Relaxed structures from a DFT study of an adlayer of CH3O on Rh(211)

They can include metastable forms and reference structures, such as a clean host or a free molecule. Learned potentials proposed many of the starting structures, and made any amorphous part.

A slab (C11H33O11Rh72), relaxed in rev-vdW-DF2 with the first 36 atoms held:
127
Lattice="10.4379 0 0 -2.0876 10.227 0 0 0 27.5" pbc="T T F"
Rh 9.394 0.852 6
Rh 7.307 2.557 6
Rh 5.219 4.261 6
Rh 3.131 5.966 6
Rh 1.044 7.67 6
Rh -1.044 9.375 6
Rh 3.479 0 6.778
Rh 1.392 1.704 6.778
Rh -0.696 3.409 6.778
Rh 7.654 5.114 6.778
Rh 5.567 6.818 6.778
Rh 3.479 8.523 6.778
Rh 5.915 0.852 7.556
Rh 3.827 2.557 7.556
Rh 1.74 4.261 7.556
Rh -0.348 5.966 7.556
Rh 8.002 7.67 7.556
Rh 5.915 9.375 7.556
Rh 0 0 8.334
Rh 8.35 1.704 8.334
Rh 6.263 3.409 8.334
Rh 4.175 5.114 8.334
Rh 2.088 6.818 8.334
Rh 0 8.523 8.334
Rh 2.436 0.852 9.112
Rh 0.348 2.557 9.112
Rh 8.698 4.261 9.112
Rh 6.611 5.966 9.112
Rh 4.523 7.67 9.112
Rh 2.436 9.375 9.112
Rh 6.959 0 9.89
Rh 4.871 1.704 9.89
Rh 2.783 3.409 9.89
Rh 0.696 5.114 9.89
Rh -1.392 6.818 9.89
Rh 6.959 8.523 9.89
Rh 9.384 0.84 10.64
Rh 7.297 2.544 10.625
Rh 5.196 4.252 10.647
Rh 1.027 7.643 10.643
Rh 3.109 5.953 10.67
Rh -1.081 9.367 10.675
Rh 1.404 1.688 11.429
Rh 9.731 3.399 11.426
Rh 7.664 5.083 11.424
Rh 5.562 6.819 11.369
Rh 3.449 8.535 11.407
Rh 1.379 10.211 11.38
Rh 8.016 7.678 12.249
Rh 5.934 9.393 12.24
Rh 5.912 0.845 12.251
Rh 3.837 2.55 12.266
Rh 1.732 4.242 12.271
Rh -0.361 5.939 12.283
Rh 8.303 1.734 12.934
Rh -0.003 8.498 12.945
Rh 6.269 3.402 12.955
Rh 4.231 5.144 12.974
Rh 2.131 6.862 12.997
Rh -2.066 10.223 13.056
Rh 6.618 5.95 13.646
Rh 4.528 7.697 13.632
Rh 2.465 0.794 13.702
Rh 0.342 2.535 13.694
Rh 2.399 9.38 13.71
Rh 8.641 4.233 13.817
Rh 6.914 8.44 14.528
Rh 4.883 10.217 14.523
Rh 4.982 1.783 14.55
Rh 2.708 3.273 14.605
Rh 0.659 5.024 14.584
Rh -1.393 6.858 14.559
O 10.03 0.976 14.88
O 3.999 4.912 14.986
O 1.801 6.795 15.017
O 1.019 9.681 15.306
H 5.843 5.721 15.506
H 3.801 7.173 15.486
O 8.267 3.614 15.687
H 5.691 3.931 15.692
C 5.135 4.881 15.785
H -1.469 9.714 15.885
C 0.341 0.539 16.01
C 2.801 6.995 15.966
O 6.113 0.932 16.108
H 1.263 1.123 16.1
O 3.661 2.251 16.128
O -0.452 5.832 16.099
O 7.817 7.489 16.138
O 5.893 9.325 16.109
O 1.577 4.082 16.208
H -0.165 2.984 16.589
H 7.758 5.44 16.607
H 2.928 6.124 16.628
H 2.566 7.89 16.553
H 7.926 1.802 16.682
C 1.262 9.879 16.687
C 7.916 4.375 16.816
H 4.87 5.086 16.841
H 4.356 0.051 16.882
H 10.153 0.669 16.91
H 5.282 7.501 16.94
H 2.613 0.345 17.118
C 6.989 1.424 17.114
C 0.747 3.342 17.091
H 0.38 7.437 17.129
C 5.195 8.585 17.102
H 4.136 8.877 17.116
C 0.167 6.371 17.245
H 1.149 8.921 17.218
H 6.985 3.987 17.266
C 3.891 2.74 17.433
H 1.114 5.856 17.446
C 8.148 8.057 17.395
H 1.308 2.496 17.513
H -1.243 8.379 17.453
H 4.932 3.044 17.596
H 3.25 3.613 17.635
H 8.696 4.292 17.598
H 7.529 8.938 17.591
H 6.495 2.238 17.659
H 7.186 0.625 17.843
H 0.453 3.992 17.933
H -0.506 6.221 18.108
H 5.621 8.816 18.094
H 3.652 1.942 18.16
H 7.961 7.298 18.177

A slab (C11H33O11Rh72), relaxed in rev-vdW-DF2 with the first 36 atoms held:
127
Lattice="10.4379 0 0 -2.0876 10.227 0 0 0 27.5" pbc="T T F"
Rh 9.394 0.852 6
Rh 7.307 2.557 6
Rh 5.219 4.261 6
Rh 3.131 5.966 6
Rh 1.044 7.67 6
Rh -1.044 9.375 6
Rh 3.479 0 6.778
Rh 1.392 1.704 6.778
Rh -0.696 3.409 6.778
Rh 7.654 5.114 6.778
Rh 5.567 6.818 6.778
Rh 3.479 8.523 6.778
Rh 5.915 0.852 7.556
Rh 3.827 2.557 7.556
Rh 1.74 4.261 7.556
Rh -0.348 5.966 7.556
Rh 8.002 7.67 7.556
Rh 5.915 9.375 7.556
Rh 0 0 8.334
Rh 8.35 1.704 8.334
Rh 6.263 3.409 8.334
Rh 4.175 5.114 8.334
Rh 2.088 6.818 8.334
Rh 0 8.523 8.334
Rh 2.436 0.852 9.112
Rh 0.348 2.557 9.112
Rh 8.698 4.261 9.112
Rh 6.611 5.966 9.112
Rh 4.523 7.67 9.112
Rh 2.436 9.375 9.112
Rh 6.959 0 9.89
Rh 4.871 1.704 9.89
Rh 2.783 3.409 9.89
Rh 0.696 5.114 9.89
Rh -1.392 6.818 9.89
Rh 6.959 8.523 9.89
Rh 9.381 0.836 10.637
Rh 7.297 2.55 10.64
Rh -1.054 9.356 10.639
Rh 5.222 4.229 10.668
Rh 3.107 5.955 10.654
Rh 1.047 7.654 10.653
Rh 1.382 1.695 11.401
Rh 9.73 3.395 11.39
Rh 7.638 5.133 11.429
Rh 5.551 6.806 11.391
Rh 1.392 10.194 11.397
Rh 3.469 8.488 11.47
Rh 3.862 2.544 12.201
Rh 1.737 4.257 12.216
Rh 5.911 9.378 12.221
Rh 5.913 0.842 12.25
Rh -0.348 5.952 12.252
Rh 8.017 7.695 12.276
Rh 8.382 1.656 12.934
Rh 0.015 0.003 12.991
Rh 4.165 5.114 12.966
Rh 2.068 6.77 13.048
Rh 0 8.512 12.972
Rh 6.279 3.43 13.056
Rh 2.412 0.818 13.645
Rh 0.344 2.521 13.681
Rh 8.762 4.284 13.666
Rh 6.607 5.958 13.691
Rh 4.536 7.659 13.695
Rh 2.408 9.375 13.716
Rh 2.739 3.386 14.414
Rh 4.796 1.701 14.541
Rh 6.955 0.037 14.554
Rh 9.058 6.741 14.58
Rh 7.027 8.711 14.557
O 7.424 3.2 14.833
O 1.572 6.272 15.021
Rh 0.613 4.499 15.39
O 5.709 6.93 15.365
O 2.226 9.136 15.642
O -0.107 2.595 15.707
H 3.191 7.334 15.698
H 3.336 5.538 15.844
O 8.674 8.408 15.758
O 4.132 3.174 15.899
C 2.661 6.403 15.928
C 7.025 3.841 16.037
H 0.519 8.04 15.989
H 0.527 0.702 16.133
O 5.997 1.072 16.099
H 5.935 3.892 16.075
H 7.427 4.859 16.056
O 5.977 9.593 16.138
H 0.315 9.817 16.07
H 1.799 1.944 16.324
C 1.009 8.979 16.287
O -0.735 5.784 16.379
H 8.646 1.353 16.494
C 0.73 1.727 16.473
C 5.488 6.707 16.742
H 7.414 3.254 16.887
H 5.029 5.723 16.919
C 8.524 0.393 17.014
H 2.275 6.474 16.959
O 1.688 4.192 17.062
H 4.839 7.499 17.148
C -1.714 8.411 17.174
C 5.54 0.453 17.296
C 4.087 3.105 17.31
H 6.446 6.746 17.282
H 3.76 9.625 17.345
H 4.449 0.499 17.38
H 1.192 8.947 17.384
H 9.475 0.094 17.457
H 0.494 1.834 17.547
H -0.938 7.714 17.507
H -1.423 9.413 17.526
C 9.057 5.423 17.587
H 8.021 5.789 17.617
H 7.762 8.138 17.635
H 3.366 2.361 17.684
H 5.093 2.865 17.684
H 3.789 4.091 17.694
H 9.029 4.33 17.711
H 7.808 0.503 17.838
H 5.972 1.002 18.153
C 1.299 4.402 18.376
H -0.853 5.862 18.449
H 1.15 5.474 18.63
H 0.387 3.847 18.679
H 2.117 4.03 19.029

A slab (C12H36O12Rh72), relaxed in rev-vdW-DF2 with the first 36 atoms held:
132
Lattice="10.4379 0 0 -2.0876 10.227 0 0 0 27.5" pbc="T T F"
Rh 9.394 0.852 6
Rh 7.307 2.557 6
Rh 5.219 4.261 6
Rh 3.131 5.966 6
Rh 1.044 7.67 6
Rh -1.044 9.375 6
Rh 3.479 0 6.778
Rh 1.392 1.704 6.778
Rh -0.696 3.409 6.778
Rh 7.654 5.114 6.778
Rh 5.567 6.818 6.778
Rh 3.479 8.523 6.778
Rh 5.915 0.852 7.556
Rh 3.827 2.557 7.556
Rh 1.74 4.261 7.556
Rh -0.348 5.966 7.556
Rh 8.002 7.67 7.556
Rh 5.915 9.375 7.556
Rh 0 0 8.334
Rh 8.35 1.704 8.334
Rh 6.263 3.409 8.334
Rh 4.175 5.114 8.334
Rh 2.088 6.818 8.334
Rh 0 8.523 8.334
Rh 2.436 0.852 9.112
Rh 0.348 2.557 9.112
Rh 8.698 4.261 9.112
Rh 6.611 5.966 9.112
Rh 4.523 7.67 9.112
Rh 2.436 9.375 9.112
Rh 6.959 0 9.89
Rh 4.871 1.704 9.89
Rh 2.783 3.409 9.89
Rh 0.696 5.114 9.89
Rh -1.392 6.818 9.89
Rh 6.959 8.523 9.89
Rh 9.38 0.836 10.62
Rh 7.289 2.548 10.636
Rh -1.049 9.356 10.632
Rh 5.219 4.248 10.663
Rh 3.107 5.964 10.657
Rh 1.042 7.651 10.666
Rh 1.391 1.697 11.394
Rh 9.741 3.389 11.4
Rh 5.563 6.825 11.381
Rh 1.385 10.201 11.438
Rh 7.65 5.121 11.451
Rh 3.472 8.508 11.478
Rh 3.864 2.551 12.203
Rh 1.75 4.274 12.201
Rh 5.914 9.392 12.23
Rh 5.918 0.836 12.266
Rh -0.344 5.928 12.301
Rh 8.029 7.704 12.27
Rh 8.355 1.669 12.922
Rh 6.216 3.446 13.018
Rh 4.135 5.111 12.98
Rh 2.107 6.814 13.047
Rh 0 8.511 12.974
Rh 8.348 10.223 12.957
Rh 2.418 0.795 13.647
Rh 0.314 2.498 13.602
Rh 8.614 4.264 13.698
Rh 6.591 5.989 13.665
Rh 4.562 7.696 13.701
Rh 2.382 9.368 13.77
Rh 2.689 3.437 14.438
Rh 4.875 1.714 14.546
Rh 7.019 0.082 14.584
Rh -1.384 6.843 14.581
Rh 7.095 8.705 14.579
O 7.094 3.352 14.899
O 1.813 6.471 15.063
O 1.646 1.783 15.315
O -0.658 3.364 15.273
Rh 0.676 4.874 15.259
O 5.78 6.991 15.404
H 3.661 5.646 15.505
O 1.8 9.558 15.674
H 3.461 7.428 15.766
O -1.636 8.545 15.813
H 9.687 1.414 15.889
O 4.103 3.153 15.879
H 5.649 4.465 15.854
C 2.977 6.44 15.853
C 6.695 4.18 15.975
H 7.322 5.077 15.998
O 6.107 1.157 16.143
O 6.008 9.541 16.173
C 9.425 2.409 16.265
H 0.751 7.877 16.309
H 8.342 2.444 16.419
O -0.717 5.982 16.36
H 1.209 0.26 16.561
C 1.77 1.197 16.592
C 1.357 8.708 16.688
H 2.824 0.967 16.779
C 5.568 6.844 16.791
H 6.815 3.616 16.918
H 2.714 6.271 16.902
H 4.987 5.943 17.029
O 1.339 4.179 17.061
H -0.458 2.626 17.188
H 5.044 7.727 17.187
C -1.684 8.364 17.222
C 5.618 0.533 17.324
C 4.08 3.284 17.282
H 6.529 6.755 17.317
H 2.203 8.289 17.268
H 3.767 9.686 17.345
H 9.541 0.175 17.413
H 4.534 0.645 17.414
H 1.383 1.886 17.356
H 0.754 9.291 17.406
C 6.388 10.159 17.386
H 7.923 0.861 17.545
H 4.02 4.353 17.539
H 9.091 4.352 17.518
C 9.081 5.446 17.51
H -0.865 7.713 17.53
H 8.039 5.778 17.57
H 7.803 7.942 17.568
H 5.016 2.89 17.702
H -1.536 9.324 17.735
H 3.226 2.782 17.754
H 1.161 6 18.108
H 6.085 1.017 18.202
C 1.456 4.94 18.229
H 6.165 9.47 18.224
H -0.855 5.808 18.42
H 2.497 4.942 18.616
H 0.819 4.515 19.032

A slab (C12H36O12Rh72), relaxed in rev-vdW-DF2 with the first 36 atoms held:
132
Lattice="10.4379 0 0 -2.0876 10.227 0 0 0 27.5" pbc="T T F"
Rh 9.394 0.852 6
Rh 7.307 2.557 6
Rh 5.219 4.261 6
Rh 3.131 5.966 6
Rh 1.044 7.67 6
Rh -1.044 9.375 6
Rh 3.479 0 6.778
Rh 1.392 1.704 6.778
Rh -0.696 3.409 6.778
Rh 7.654 5.114 6.778
Rh 5.567 6.818 6.778
Rh 3.479 8.523 6.778
Rh 5.915 0.852 7.556
Rh 3.827 2.557 7.556
Rh 1.74 4.261 7.556
Rh -0.348 5.966 7.556
Rh 8.002 7.67 7.556
Rh 5.915 9.375 7.556
Rh 0 0 8.334
Rh 8.35 1.704 8.334
Rh 6.263 3.409 8.334
Rh 4.175 5.114 8.334
Rh 2.088 6.818 8.334
Rh 0 8.523 8.334
Rh 2.436 0.852 9.112
Rh 0.348 2.557 9.112
Rh 8.698 4.261 9.112
Rh 6.611 5.966 9.112
Rh 4.523 7.67 9.112
Rh 2.436 9.375 9.112
Rh 6.959 0 9.89
Rh 4.871 1.704 9.89
Rh 2.783 3.409 9.89
Rh 0.696 5.114 9.89
Rh -1.392 6.818 9.89
Rh 6.959 8.523 9.89
Rh 9.38 0.836 10.62
Rh 7.289 2.548 10.636
Rh -1.049 9.356 10.632
Rh 5.219 4.248 10.663
Rh 3.107 5.964 10.657
Rh 1.042 7.651 10.666
Rh 1.393 1.697 11.395
Rh 9.742 3.39 11.4
Rh 5.564 6.825 11.381
Rh 1.384 10.201 11.437
Rh 7.651 5.121 11.451
Rh 3.473 8.508 11.477
Rh 3.864 2.551 12.203
Rh 1.751 4.275 12.201
Rh 5.915 9.392 12.23
Rh 5.919 0.835 12.265
Rh -0.344 5.928 12.301
Rh 8.03 7.704 12.27
Rh 8.356 1.669 12.922
Rh 6.217 3.446 13.018
Rh 4.136 5.111 12.98
Rh 2.107 6.815 13.048
Rh 0.001 8.51 12.975
Rh 8.349 10.224 12.957
Rh 2.419 0.794 13.648
Rh 0.316 2.498 13.601
Rh 8.616 4.264 13.697
Rh 6.592 5.988 13.666
Rh 4.563 7.696 13.7
Rh 2.384 9.369 13.77
Rh 2.689 3.436 14.439
Rh 4.877 1.714 14.546
Rh 7.019 0.081 14.584
Rh -1.382 6.842 14.583
Rh 7.096 8.705 14.579
O 7.097 3.349 14.897
O 1.819 6.473 15.066
O 1.651 1.784 15.319
O -0.654 3.366 15.272
Rh 0.682 4.876 15.262
O 5.787 6.988 15.403
H 3.667 5.646 15.502
O 1.782 9.564 15.669
H 3.468 7.427 15.771
O -1.636 8.545 15.815
H 9.705 1.415 15.888
O 4.112 3.162 15.871
H 5.663 4.47 15.86
C 2.984 6.439 15.854
C 6.706 4.174 15.978
H 7.342 5.064 16.006
O 6.106 1.152 16.145
O 6.01 9.541 16.172
C 9.428 2.407 16.26
H 0.746 7.878 16.312
H 8.344 2.432 16.402
O -0.714 5.981 16.363
H 1.213 0.26 16.563
C 1.771 1.199 16.598
C 1.356 8.708 16.686
H 2.824 0.972 16.791
C 5.579 6.838 16.79
H 6.821 3.603 16.918
H 2.723 6.266 16.903
H 4.985 5.944 17.027
O 1.336 4.18 17.066
H -0.466 2.629 17.188
H 5.068 7.726 17.192
C -1.685 8.363 17.224
C 5.618 0.522 17.322
C 4.087 3.284 17.276
H 6.54 6.731 17.312
H 2.209 8.29 17.255
H 3.767 9.675 17.337
H 9.541 0.177 17.412
H 4.534 0.633 17.412
H 1.378 1.888 17.359
H 0.762 9.289 17.413
C 6.389 10.16 17.385
H 7.922 0.863 17.543
H 4.051 4.353 17.538
H 9.124 4.351 17.54
C 9.095 5.446 17.52
H -0.864 7.714 17.532
H 8.048 5.761 17.582
H 7.803 7.94 17.569
H 3.218 2.801 17.739
H 5.011 2.866 17.697
H -1.54 9.324 17.737
H 1.175 6.002 18.113
H 6.084 1 18.204
C 1.471 4.943 18.23
H 6.166 9.472 18.223
H -0.843 5.824 18.426
H 2.516 4.945 18.606
H 0.843 4.518 19.041

A slab (C12H36O12Rh72), relaxed in rev-vdW-DF2 with the first 36 atoms held:
132
Lattice="10.4379 0 0 -2.0876 10.227 0 0 0 27.5" pbc="T T F"
Rh 9.394 0.852 6
Rh 7.307 2.557 6
Rh 5.219 4.261 6
Rh 3.131 5.966 6
Rh 1.044 7.67 6
Rh -1.044 9.375 6
Rh 3.479 0 6.778
Rh 1.392 1.704 6.778
Rh -0.696 3.409 6.778
Rh 7.654 5.114 6.778
Rh 5.567 6.818 6.778
Rh 3.479 8.523 6.778
Rh 5.915 0.852 7.556
Rh 3.827 2.557 7.556
Rh 1.74 4.261 7.556
Rh -0.348 5.966 7.556
Rh 8.002 7.67 7.556
Rh 5.915 9.375 7.556
Rh 0 0 8.334
Rh 8.35 1.704 8.334
Rh 6.263 3.409 8.334
Rh 4.175 5.114 8.334
Rh 2.088 6.818 8.334
Rh 0 8.523 8.334
Rh 2.436 0.852 9.112
Rh 0.348 2.557 9.112
Rh 8.698 4.261 9.112
Rh 6.611 5.966 9.112
Rh 4.523 7.67 9.112
Rh 2.436 9.375 9.112
Rh 6.959 0 9.89
Rh 4.871 1.704 9.89
Rh 2.783 3.409 9.89
Rh 0.696 5.114 9.89
Rh -1.392 6.818 9.89
Rh 6.959 8.523 9.89
Rh 9.38 0.836 10.624
Rh 7.29 2.549 10.635
Rh -1.052 9.356 10.628
Rh 5.217 4.249 10.664
Rh 3.108 5.966 10.655
Rh 1.041 7.65 10.663
Rh 1.391 1.7 11.406
Rh -0.692 3.386 11.409
Rh 5.563 6.829 11.384
Rh 1.375 10.206 11.429
Rh 7.647 5.117 11.455
Rh 3.473 8.511 11.469
Rh 5.911 0.838 12.24
Rh 3.86 2.557 12.207
Rh 1.75 4.276 12.2
Rh 5.916 9.395 12.238
Rh -0.339 5.924 12.296
Rh 8.03 7.696 12.253
Rh 8.351 1.673 12.919
Rh 6.217 3.454 13.022
Rh 4.138 5.117 12.982
Rh 2.111 6.821 13.039
Rh -0.003 8.506 12.962
Rh 8.344 10.214 12.952
Rh 0.305 2.492 13.629
Rh 2.416 0.78 13.653
Rh 8.61 4.264 13.7
Rh 6.587 6.009 13.67
Rh 4.553 7.706 13.7
Rh 2.395 9.378 13.758
Rh 2.684 3.455 14.438
Rh 4.876 1.715 14.545
Rh 6.952 0.09 14.579
Rh -1.364 6.819 14.568
Rh 7.117 8.663 14.575
O 7.074 3.358 14.92
O 1.828 6.496 15.056
O 1.636 1.812 15.306
O -0.652 3.401 15.292
Rh 0.675 4.91 15.259
H 3.674 5.669 15.509
O 5.819 7.093 15.479
O 1.649 9.602 15.611
H 3.475 7.457 15.74
H 5.633 4.529 15.821
C 2.99 6.47 15.844
O -1.617 8.54 15.791
O 4.114 3.17 15.862
O 6.392 10.07 15.916
C 6.669 4.217 15.972
H 7.318 5.099 16.002
H 9.711 1.506 16.053
O 6.028 1.071 16.177
H 0.653 7.891 16.247
C 9.445 2.519 16.357
O -0.725 6.008 16.378
H 8.363 2.554 16.513
H 1.102 0.341 16.574
C 1.714 1.245 16.597
C 1.264 8.718 16.62
H 2.753 0.964 16.795
C 5.543 6.915 16.849
H 6.746 3.667 16.928
H 2.73 6.317 16.896
H 5.02 5.968 17.044
O 1.361 4.232 17.059
H 4.912 7.736 17.23
H 2.134 8.294 17.154
C -1.704 8.401 17.199
C 5.515 0.443 17.341
H 1.358 1.966 17.345
H -0.435 2.815 17.256
C 4.085 3.274 17.268
H 3.632 9.589 17.349
C 6.327 10.204 17.321
H 4.432 0.581 17.423
H 6.468 6.893 17.442
H 0.69 9.28 17.376
H 4.081 4.34 17.547
C 9.057 5.502 17.531
H 7.773 7.998 17.534
H 7.826 0.87 17.556
H 9.042 4.41 17.563
H 8.02 5.854 17.574
H -0.9 7.754 17.555
H 9.421 0.14 17.726
H 3.198 2.813 17.719
H 4.993 2.82 17.687
H -1.564 9.377 17.685
H 5.877 9.338 17.83
H 1.16 6.055 18.095
H 5.986 0.895 18.233
C 1.471 5 18.221
H -0.878 5.87 18.439
H 2.513 5.018 18.606
H 0.841 4.572 19.029

A slab (C14H42O14Rh72), relaxed in rev-vdW-DF2 with the first 36 atoms held:
142
Lattice="10.4379 0 0 -2.0876 10.227 0 0 0 27.5" pbc="T T F"
Rh 9.394 0.852 6
Rh 7.307 2.557 6
Rh 5.219 4.261 6
Rh 3.131 5.966 6
Rh 1.044 7.67 6
Rh -1.044 9.375 6
Rh 3.479 0 6.778
Rh 1.392 1.704 6.778
Rh -0.696 3.409 6.778
Rh 7.654 5.114 6.778
Rh 5.567 6.818 6.778
Rh 3.479 8.523 6.778
Rh 5.915 0.852 7.556
Rh 3.827 2.557 7.556
Rh 1.74 4.261 7.556
Rh -0.348 5.966 7.556
Rh 8.002 7.67 7.556
Rh 5.915 9.375 7.556
Rh 0 0 8.334
Rh 8.35 1.704 8.334
Rh 6.263 3.409 8.334
Rh 4.175 5.114 8.334
Rh 2.088 6.818 8.334
Rh 0 8.523 8.334
Rh 2.436 0.852 9.112
Rh 0.348 2.557 9.112
Rh 8.698 4.261 9.112
Rh 6.611 5.966 9.112
Rh 4.523 7.67 9.112
Rh 2.436 9.375 9.112
Rh 6.959 0 9.89
Rh 4.871 1.704 9.89
Rh 2.783 3.409 9.89
Rh 0.696 5.114 9.89
Rh -1.392 6.818 9.89
Rh 6.959 8.523 9.89
Rh 7.303 2.54 10.622
Rh 9.364 0.853 10.663
Rh 5.214 4.245 10.665
Rh 3.103 5.953 10.654
Rh 1.03 7.658 10.658
Rh -1.053 9.358 10.651
Rh 1.384 1.695 11.406
Rh 7.643 5.11 11.43
Rh 5.566 6.817 11.385
Rh 1.387 10.214 11.439
Rh 9.737 3.394 11.464
Rh 3.473 8.496 11.465
Rh 5.92 0.822 12.218
Rh 3.84 2.557 12.17
Rh 1.73 4.256 12.223
Rh -0.353 5.979 12.213
Rh 8.021 7.673 12.229
Rh 5.904 9.369 12.214
Rh 6.26 3.416 12.919
Rh 10.404 0.011 12.951
Rh 8.344 1.688 12.997
Rh 4.122 5.071 12.964
Rh 2.051 6.766 12.996
Rh 0.019 8.566 12.971
Rh 6.587 5.92 13.643
Rh 2.503 0.873 13.677
Rh 0.329 2.595 13.744
Rh 4.485 7.746 13.748
Rh 8.881 4.396 13.766
Rh 2.465 9.376 13.776
Rh 4.966 1.628 14.511
Rh 2.701 3.376 14.537
Rh 6.954 8.65 14.477
O 6.873 2.458 14.659
Rh 8.757 6.762 14.774
O -0.18 8.125 14.928
O 1.569 6.151 14.954
H 3.517 5.443 15.083
O 8.056 0.067 15.19
O 5.634 6.778 15.226
O 1.732 1.813 15.461
H 3.249 7.18 15.536
H -1.386 9.742 15.455
H 6.706 4.302 15.613
C 2.812 6.165 15.588
H 0.412 9.921 15.574
C 7.222 3.343 15.717
H 8.33 3.458 15.709
Rh 0.528 4.526 15.733
C -0.439 9.248 15.722
Rh 4.113 9.757 15.791
H 9.802 0.874 15.938
O 4.297 3.154 15.861
O 2.242 9.225 16.073
H 5.133 5.079 16.235
C 8.785 0.631 16.269
O 7.747 7.869 16.266
O -0.81 5.873 16.514
C 5.424 6.107 16.451
H 8.29 1.552 16.565
H 2.723 5.824 16.626
H 6.943 2.865 16.667
O -0.43 3.031 16.655
C 2.002 1.52 16.835
H 1.103 7.68 16.818
H -0.431 8.965 16.774
H 2.983 1.03 16.925
H 6.352 6.139 17.034
H 4.644 6.612 17.02
O 5.986 1.082 17.08
H 6.675 10.169 17.118
H 1.219 0.85 17.213
C 1.863 8.399 17.154
O 5.055 8.703 17.248
C 4.317 3.275 17.275
H 8.308 4.432 17.291
H 1.976 2.452 17.408
O 1.611 4.613 17.505
C 8.776 5.382 17.545
H 2.708 7.828 17.55
H 5.283 3.7 17.598
H 3.501 3.951 17.585
C 8.077 8.284 17.574
H 8.213 9.373 17.654
H 4.202 2.308 17.773
H 7.987 6.105 17.75
H -1.423 7.815 17.914
C -0.442 2.716 18.021
H 1.45 9.026 17.972
H 10.011 1.615 18.141
H 7.265 7.99 18.26
C 6.356 1.122 18.427
H 0.792 6.35 18.354
H 9.069 3.063 18.525
H 9.361 5.248 18.466
H 7.373 0.737 18.621
H 0.421 3.109 18.576
C 1.368 5.442 18.608
C 4.738 8.466 18.585
H 6.359 2.186 18.741
H 4.745 7.372 18.796
H 3.75 8.837 18.905
H 2.338 5.778 19.031
H 5.647 0.598 19.098
H 5.486 8.926 19.264
H 0.826 4.917 19.423

A slab (C14H42O14Rh72), relaxed in rev-vdW-DF2 with the first 36 atoms held:
142
Lattice="10.4379 0 0 -2.0876 10.227 0 0 0 27.5" pbc="T T F"
Rh 9.394 0.852 6
Rh 7.307 2.557 6
Rh 5.219 4.261 6
Rh 3.131 5.966 6
Rh 1.044 7.67 6
Rh -1.044 9.375 6
Rh 3.479 0 6.778
Rh 1.392 1.704 6.778
Rh -0.696 3.409 6.778
Rh 7.654 5.114 6.778
Rh 5.567 6.818 6.778
Rh 3.479 8.523 6.778
Rh 5.915 0.852 7.556
Rh 3.827 2.557 7.556
Rh 1.74 4.261 7.556
Rh -0.348 5.966 7.556
Rh 8.002 7.67 7.556
Rh 5.915 9.375 7.556
Rh 0 0 8.334
Rh 8.35 1.704 8.334
Rh 6.263 3.409 8.334
Rh 4.175 5.114 8.334
Rh 2.088 6.818 8.334
Rh 0 8.523 8.334
Rh 2.436 0.852 9.112
Rh 0.348 2.557 9.112
Rh 8.698 4.261 9.112
Rh 6.611 5.966 9.112
Rh 4.523 7.67 9.112
Rh 2.436 9.375 9.112
Rh 6.959 0 9.89
Rh 4.871 1.704 9.89
Rh 2.783 3.409 9.89
Rh 0.696 5.114 9.89
Rh -1.392 6.818 9.89
Rh 6.959 8.523 9.89
Rh 7.303 2.542 10.62
Rh 9.367 0.855 10.658
Rh 5.225 4.238 10.666
Rh 3.11 5.942 10.655
Rh 1.034 7.648 10.683
Rh -1.055 9.351 10.664
Rh 1.388 1.685 11.423
Rh 7.641 5.117 11.448
Rh 5.567 6.802 11.385
Rh 3.485 8.481 11.433
Rh 1.385 10.222 11.427
Rh -0.682 3.404 11.462
Rh 5.927 0.829 12.21
Rh 3.835 2.561 12.167
Rh 1.731 4.252 12.22
Rh -0.362 5.981 12.242
Rh 5.899 9.381 12.197
Rh 8.006 7.684 12.268
Rh 6.25 3.392 12.943
Rh 10.389 0.003 12.963
Rh 8.35 1.721 12.962
Rh 4.12 5.058 12.984
Rh 2.079 6.765 13.016
Rh 0.04 8.588 12.988
Rh 2.547 0.857 13.708
Rh 6.553 5.923 13.685
Rh 4.502 7.632 13.694
Rh 2.55 9.361 13.709
Rh 0.357 2.593 13.758
Rh 8.846 4.346 13.751
Rh 2.748 3.43 14.525
Rh 6.789 8.706 14.46
Rh 5.022 1.479 14.566
O 6.947 2.301 14.659
Rh 8.798 6.731 14.701
O 1.682 6.199 14.939
O -0.144 8.084 14.917
H 9.191 1.474 15.321
O 5.471 6.697 15.305
O 1.694 1.804 15.368
H 2.228 8.133 15.495
H 8.404 3.462 15.586
C 7.323 3.188 15.708
H 6.677 4.071 15.695
Rh 0.637 4.626 15.749
H -1.005 9.769 15.738
O 5.891 10.056 15.7
O 4.326 2.938 15.843
C 2.054 7.125 15.946
C -0.199 9.055 15.929
H 4.173 5.209 15.962
O 7.858 8.072 16.042
H 0.776 9.565 15.961
C 8.989 0.73 16.117
H 9.932 0.199 16.292
C 4.972 5.865 16.337
H 2.98 6.826 16.43
O -0.851 5.902 16.476
Rh 4.044 10.049 16.61
H 7.258 2.665 16.677
H 5.791 5.243 16.724
H 1.259 7.225 16.692
C 1.891 1.582 16.772
O -0.271 3.176 16.794
H 2.805 0.994 16.904
H -0.354 8.559 16.901
H 8.678 1.236 17.033
H 7.601 5.836 17.034
H 4.61 6.51 17.15
H 1.02 1.056 17.184
H 1.994 2.553 17.259
C 4.451 3.045 17.25
O 1.941 4.746 17.287
O 2.218 10.118 17.334
H 8.506 4.352 17.365
C 8.567 5.441 17.358
C 7.498 8.147 17.4
H 5.472 3.364 17.516
H 3.723 3.792 17.609
H 7.109 9.152 17.616
H 4.258 2.076 17.725
H 6.713 7.429 17.666
O 4.372 8.414 17.679
O 6.891 1.125 17.892
H 8.39 7.979 18.03
C -0.214 3.112 18.196
H 8.774 5.801 18.381
H 9.446 2.393 18.526
C 1.721 5.471 18.468
H 0.763 6.027 18.466
C 1.814 9.523 18.535
H 0.754 2.752 18.59
H 2.526 6.219 18.611
H 2.01 8.436 18.56
H 0.722 9.68 18.639
H -0.419 4.065 18.709
C 4.771 8.414 19.018
C 6.438 1.372 19.194
H 5.662 9.043 19.209
H 5.359 1.59 19.265
H 5.04 7.37 19.282
H 1.716 4.801 19.351
H 2.285 9.978 19.429
H 6.981 2.275 19.538
H 3.973 8.722 19.72
H 6.68 0.559 19.902
